Tetragonal HfZr3Hg2 from first principles

This crystal was derived from HfZr3Au2 (P4mm; itself a constructed crystal) by replacing Au by Cu, then replacing Cu by Pt, then replacing Pt by Hg.

Structure relaxed by r2SCAN in our DFT code. Relaxed separately: the hybrid HSE06 (our DFT code), PBEsol (our DFT code) and r2SCAN+SOC (our DFT code).

Computing times, on virtual CPUs of a shared AMD EPYC server
Method | k-points | One run
r2SCAN (our DFT code) | 11×11×4 | 76 s on 1 CPU
r2SCAN (VASP) | 11×11×4 | not given
PBEsol (our DFT code) | 11×11×4 | 48 s on 1 CPU
r2SCAN+SOC (our DFT code) | 11×11×4 | 2.2 min on 2 CPUs
MS-B86bl (VASP) | 11×11×4 | not given
HSE06 (our DFT code) | 9×9×3 | 61 s on 4 CPUs
HISS (our DFT code) | 9×9×3 | 70 s on 4 CPUs
One run is the wall time to compute the 6-atom cell from scratch, at fixed geometry with those k-points, plus any analysis of its bands, orbitals and charges, which differs between methods.

HSE06 tends to make a metal's bands too wide and its moments too large, so a GGA is often nearer to measurement. The density of states is a broadened average over interpolated bands, and can be 20% or more from the value at the Fermi level itself.

The crystal is tetragonal (P4mm). Its primitive cell in POSCAR format:
HfZr3Hg2
1.0
3.3778 0 0
0 3.3778 0
0 0 11.6633
Zr Hf Hg
3 1 2
Direct
0 0 0.3215
0.5 0.5 0.4963
0.5 0.5 0.8261
0 0 0.9962
0 0 0.6607
0.5 0.5 0.1557

Property | r2SCAN | HSE06 | PBEsol | r2SCAN+SOC
Formation energy (eV/atom) | −0.195 | −0.226 | −0.217 | −0.253
Volume per atom (Å³) | 22.18 | 22.24 | 21.52 | 22.05
Bulk modulus (GPa) | n/a | 112 | 110 | n/a
Density of states at E_F (states/eV per atom) | 0.84 | 0.66 | 1.03 | 0.83
Shear modulus (GPa) | n/a | 48 | 26 | n/a
Debye temperature from elasticity (K) | n/a | 251 | 185 | n/a
Highest phonon at Γ (cm⁻¹) | 201 | 207 | 191 | n/a

It has no band gap in r2SCAN. It has none in HSE06 or HISS either. LDA in the program VASP has no result, as it relaxes the crystal to another structure.

At 0 K, r2SCAN finds no imaginary vibration at the zone centre.